Relaxed point defects in GeCuAsTe (Pca21)

Each is one defect in a periodic cell, named by the atoms that it adds and removes. Nearby atoms may have rearranged, and its site needn't be the most stable one. Unless it was free, the lattice is the bulk crystal's, which may come from another functional.

One Cu vacancy (As12Cu11Ge12Te12), relaxed in r2SCAN+rVV10:
47
Lattice="-6.9859 0 6.6955 0 -8.1931 6.6955 6.9859 0 13.3911" pbc="T T T"
Ge -0.624 -0.874 3.407
Te -0.383 -5.097 5.946
As -0.476 -1.257 5.899
Ge -2.799 -0.887 6.699
Te 0.465 -2.991 9.014
As 0.538 -7.085 9.195
Te -2.965 -5.128 9.22
Te -6.47 -3.052 9.231
As -2.943 -1.106 9.218
As 4.031 -1.122 9.185
Cu -0.519 -5.144 9.995
Cu 2.822 -2.972 9.991
Ge -4.103 -7.311 10.051
Cu -4.059 -2.972 10.092
Ge -0.614 -0.911 10.052
Te -0.532 -5.156 12.535
Te 2.958 -3.064 12.531
As -4.027 -7.101 12.564
As 2.94 -7.09 12.552
Te -4.137 -3.022 12.617
As -0.536 -1.115 12.563
Ge 0.609 -7.359 13.371
Ge -6.365 -7.338 13.375
Cu -2.949 -5.17 13.355
Cu 4.056 -5.214 13.395
Cu 0.561 -3.004 13.391
Ge -2.87 -0.917 13.362
Ge 4.127 -0.902 13.382
As 0.539 -7.089 15.887
Te -2.987 -5.123 15.901
Te 4.038 -5.136 15.926
Te 0.531 -3.067 15.919
As 4.059 -1.114 15.899
Ge -4.13 -7.3 16.735
Ge 2.862 -7.31 16.727
Cu -0.586 -5.223 16.736
Ge -0.635 -0.893 16.733
Cu 6.431 -5.221 16.818
Cu 2.935 -2.976 16.755
As 2.978 -7.074 19.244
As -0.542 -1.154 19.239
Te -0.516 -5.154 19.266
Te 3.005 -3.064 19.283
Ge 0.655 -7.315 20.1
Cu 4.161 -5.225 20.071
Cu 0.595 -3.006 20.097
As 0.558 -7.077 22.613
